Crystal record: FrFeF6 (R-3)

FrFeF6 was modelled from FrOsF6 (R-3; itself a constructed crystal) by replacing Os by Fe.

Structure relaxed by HSE06 in our DFT code. Relaxed separately: r2SCAN (our DFT code), SCAN+rVV10 (VASP) and the hybrid HISS (our DFT code).

Computing times, on virtual CPUs of a shared AMD EPYC server
Method | k-points | One run
HSE06 (our DFT code) | 5×5×5 | 71 s on 6 CPUs
r2SCAN (our DFT code) | 5×5×5 | 63 s on 1 CPU
SCAN+rVV10 (VASP) | 5×5×5 | not given
HISS (our DFT code) | 3×3×3 | 93 s on 1 CPU
One run is the wall time to compute the 8-atom cell from scratch, at fixed geometry with those k-points, plus any analysis of its bands, orbitals and charges, which differs between methods. Semilocal runs correct the energies, forces and stresses of HISS (our DFT code) for a coarse k-mesh, and a single run's time leaves them out.

SCAN+rVV10 is the meta-GGA SCAN with nonlocal correlation for dispersion forces. SCAN+rVV10 typically makes a semiconductor's gap 0.8 eV too narrow. HISS is a doubly range-separated hybrid on PBE, with exact exchange only at middle range. Bulk FrFeF6 was computed with parallel spins. At its relaxed geometry under PBEsol, the lower of two antiparallel starts ends within 15 meV per magnetic atom, so the true order is left open.

data_FrFeF6
_symmetry_space_group_name_H-M 'R-3'
_symmetry_Int_Tables_number 148
_cell_length_a 8.07
_cell_length_b 8.07
_cell_length_c 8.182
_cell_angle_alpha 90
_cell_angle_beta 90
_cell_angle_gamma 120
loop_
_atom_site_label
_atom_site_fract_x
_atom_site_fract_y
_atom_site_fract_z
F1 0.2023 0.1155 0.3761
Fe1 0 0 0.5
Fr1 0 0 0

Fe has 6 F at 1.74 Å.

Property | HSE06 | r2SCAN | SCAN+rVV10 | HISS
Band gap (eV) | 4.13 | 2.47 | 2.14 | 4.94
Formation energy (eV/atom) | −2.173 | −2.388 | −2.402 | n/a
Spin moment per atom (μB) | 0.38 | 0.38 | 0.38 | 0.38
Volume per atom (Å³) | 19.22 | 17.40 | 16.16 | 18.87
Bulk modulus (GPa) | n/a | n/a | n/a | 6
Harmonic-mean electron mass (m_e) | n/a | n/a | n/a | 2.791
Shear modulus (GPa) | n/a | n/a | n/a | 5
Debye temperature from elasticity (K) | n/a | n/a | n/a | 129

r2SCAN+rVV10 in our DFT code has no result, as its relaxation didn't settle in 14 steps.

At 0 K, HSE06 finds no imaginary vibration at the zone centre.